Relaxed structures from a DFT study of the reaction Ni(iPr-amd)2* → Ni(iPr-amd)* + iPr-amd* on Ni/Si-terminated NiSi(111) precovered with 2.6 H per nm²

They can include metastable forms and reference structures, such as a clean host or a free molecule. Learned potentials proposed many of the starting structures, and made any amorphous part.

A slab (H4Ni56Si64), relaxed in rev-vdW-DF2 with the first 68 atoms held:
124
Lattice="12.7812 0 0 -2.3901 12.0786 0 0 0 27.5" pbc="T T F"
Si 12.391 1.375 6
Si 5.402 4.395 6
Si 11.195 7.415 6
Si 4.207 10.434 6
Ni 7.761 0.351 6.214
Ni 0.773 3.371 6.214
Ni 6.566 6.391 6.214
Ni -0.422 9.41 6.214
Si 2.795 2.331 6.349
Si 8.588 5.351 6.349
Si 1.6 8.37 6.349
Si 7.393 11.39 6.349
Si 8.068 2.721 6.425
Si 1.08 5.741 6.425
Si 6.873 8.76 6.425
Si -0.115 11.78 6.425
Ni 10.09 1.681 6.56
Ni 3.102 4.701 6.56
Ni 8.895 7.721 6.56
Ni 1.907 10.74 6.56
Si 5.46 0.657 6.774
Si 11.253 3.677 6.774
Si 4.265 6.697 6.774
Si 10.058 9.716 6.774
Ni 4.741 2.824 7.511
Ni 10.534 5.844 7.511
Ni 3.546 8.863 7.511
Ni 9.339 11.883 7.511
Ni 1.213 1.257 7.78
Ni 7.007 4.277 7.78
Ni 0.018 7.296 7.78
Ni 5.811 10.316 7.78
Si 7.483 0.404 8.517
Si 0.494 3.424 8.517
Si 6.288 6.443 8.517
Si -0.701 9.463 8.517
Ni 8.646 2.4 8.731
Ni 1.658 5.42 8.731
Ni 7.451 8.439 8.731
Ni 0.463 11.459 8.731
Si 10.668 1.36 8.866
Si 3.16 1.75 8.942
Si 3.68 4.379 8.866
Si 8.953 4.77 8.942
Si 9.473 7.399 8.866
Si 1.965 7.789 8.942
Si 2.485 10.419 8.866
Si 7.758 10.809 8.942
Ni 5.182 0.71 9.077
Ni 10.975 3.73 9.077
Ni 3.987 6.749 9.077
Ni 9.78 9.769 9.077
Si 6.345 2.706 9.291
Si -0.643 5.725 9.291
Si 5.15 8.745 9.291
Si -1.838 11.765 9.291
Ni -0.167 1.853 10.028
Ni 5.627 4.873 10.028
Ni -1.362 7.892 10.028
Ni 4.432 10.912 10.028
Ni 9.087 0.286 10.296
Ni 2.099 3.305 10.296
Ni 7.892 6.325 10.296
Ni 0.903 9.345 10.296
Si 8.368 2.453 11.033
Si 1.38 5.472 11.033
Si 7.173 8.492 11.033
Si 0.185 11.512 11.033
Ni 9.531 4.444 11.208
Ni 2.526 7.484 11.249
Ni 3.725 1.45 11.275
Ni 8.318 10.506 11.267
Si 5.749 0.371 11.429
Si 11.558 3.397 11.417
Si 4.038 3.814 11.434
Si 4.538 6.411 11.434
Si 10.331 9.419 11.432
Si 11.031 0.784 11.454
Si 9.821 6.816 11.503
Ni 4.844 8.778 11.54
Si 2.838 9.846 11.469
Ni 6.064 2.741 11.577
Ni -0.93 5.766 11.58
Ni -2.125 11.793 11.582
Si 1.429 1.719 11.767
Si 7.249 4.743 11.773
Si 0.244 7.757 11.764
Si 6.028 10.775 11.765
Ni 7.688 0.9 12.583
Ni 0.704 3.913 12.595
Ni 6.432 6.927 12.65
Ni -0.497 9.938 12.578
Ni 9.949 2.345 12.807
Ni 2.956 5.361 12.828
Ni 1.745 11.394 12.836
Ni 8.717 8.379 12.869
Ni 4.508 3.419 13.623
Si 9.216 4.374 13.606
Ni 11.501 0.443 13.668
Si 3.356 1.36 13.665
Ni 10.301 6.484 13.73
Si 2.188 7.405 13.654
Ni 3.343 9.495 13.678
Si 7.958 10.461 13.662
Si 5.391 8.556 13.838
Ni 1.034 1.593 13.938
Ni 6.861 4.588 13.943
Ni -0.162 7.637 13.925
Ni 5.634 10.771 13.941
Si -1.734 11.399 13.947
Si 6.443 2.335 13.958
Si 11.877 2.808 13.99
Si -0.524 5.373 13.956
Si 10.682 8.861 13.999
Si 3.665 11.893 14.009
Si 4.861 5.707 14.107
Si 9.291 0.651 14.28
Si 2.31 3.615 14.271
Si 8.084 6.519 14.257
Si 1.108 9.627 14.267
H 4.629 6.282 15.479
H 9.05 1.002 15.723
H 2.054 3.914 15.724
H 0.844 9.925 15.719
